Relaxed crystal structures

NaZnSb (P4/nmm), relaxed in PBE:
{"group": "P4/nmm", "origin": 2, "cell": {"a": 4.472, "c": 7.497}, "sites": [["Na", "2c", 0.25, 0.25, 0.6576], ["Zn", "2a", 0.75, 0.25, 0], ["Sb", "2c", 0.25, 0.25, 0.2231]]}

NaCdSb (Pnma), relaxed in PBE:
{"group": "Pnma", "cell": {"a": 8.07, "b": 4.789, "c": 8.617}, "sites": [["Na", "4c", 0.0151, 0.25, 0.6791], ["Cd", "4c", 0.1502, 0.25, 0.077], ["Sb", "4c", 0.2773, 0.25, 0.3945]]}

Na2AuSb (Cmcm), relaxed in PBE:
{"group": "Cmcm", "cell": {"a": 9.384, "b": 7.541, "c": 5.974}, "sites": [["Na", "8g", 0.1789, 0.6667, 0.25], ["Au", "4a", 0, 0, 0], ["Sb", "4c", 0, 0.2981, 0.25]]}

NaHgSb (P63/mmc), relaxed in PBE:
{"group": "P6_3/mmc", "cell": {"a": 4.837, "c": 9.061}, "sites": [["Na", "2a", 0, 0, 0], ["Hg", "2d", "1/3", "2/3", 0.75], ["Sb", "2c", "1/3", "2/3", 0.25]]}

Na6BiSb (P-6m2), relaxed in PBE:
{"group": "P-6m2", "cell": {"a": 5.424, "c": 9.651}, "sites": [["Na", "1a", 0, 0, 0], ["Na", "1b", 0, 0, 0.5], ["Sb", "1c", "1/3", "2/3", 0], ["Bi", "1f", "2/3", "1/3", 0.5], ["Na", "2h", "1/3", "2/3", 0.3297], ["Na", "2i", "2/3", "1/3", 0.165]]}

NaZnSb (Pnma), relaxed in PBE:
{"group": "Pnma", "cell": {"a": 7.894, "b": 4.602, "c": 7.985}, "sites": [["Na", "4c", 0.0006, 0.25, 0.6845], ["Zn", "4c", 0.157, 0.25, 0.0856], ["Sb", "4c", 0.2937, 0.25, 0.4029]]}

Na2CdZnSb2 (Pmc21), relaxed in PBE:
{"group": "Pmc2_1", "cell": {"a": 4.701, "b": 8.3, "c": 7.981}, "sites": [["Na", "2a", 0, 0.427, 0.008], ["Zn", "2a", 0, 0.8316, 0.1411], ["Sb", "2a", 0, 0.1355, 0.2854], ["Na", "2b", 0.5, 0.0616, 0.9958], ["Cd", "2b", 0.5, 0.6653, 0.8327], ["Sb", "2b", 0.5, 0.3358, 0.7117]]}

Na2CdZnSb2 (Pmn21), relaxed in PBE:
{"group": "Pmn2_1", "cell": {"a": 4.718, "b": 7.981, "c": 8.322}, "sites": [["Na", "2a", 0, 0.7598, 0.682], ["Zn", "2a", 0, 0.9053, 0.0793], ["Sb", "2a", 0, 0.0275, 0.3979], ["Na", "2a", 0, 0.257, 0.8175], ["Cd", "2a", 0, 0.4018, 0.4132], ["Sb", "2a", 0, 0.5473, 0.0996]]}

Na3Sb (Fm-3m), relaxed in PBE:
{"group": "Fm-3m", "cell": {"a": 7.538}, "sites": [["Sb", "4a", 0, 0, 0], ["Na", "4b", 0.5, 0.5, 0.5], ["Na", "8c", 0.25, 0.25, 0.25]]}

Na6BiSb (R-3m), relaxed in PBE:
{"group": "R-3m", "cell": {"a": 5.385, "c": 26.382}, "sites": [["Sb", "3a", 0, 0, 0], ["Bi", "3b", 0, 0, 0.5], ["Na", "6c", 0, 0, 0.1235], ["Na", "6c", 0, 0, 0.2494], ["Na", "6c", 0, 0, 0.3736]]}

Na2CdZnSb2 (P21/m), relaxed in PBE:
{"group": "P2_1/m", "cell": {"a": 7.972, "b": 4.707, "c": 8.303, "beta": 89.41}, "sites": [["Na", "2e", 0.0087, 0.25, 0.6866], ["Na", "2e", 0.5066, 0.25, 0.8222], ["Zn", "2e", 0.1508, 0.25, 0.0815], ["Cd", "2e", 0.657, 0.25, 0.4171], ["Sb", "2e", 0.2783, 0.25, 0.3874], ["Sb", "2e", 0.7951, 0.25, 0.0896]]}
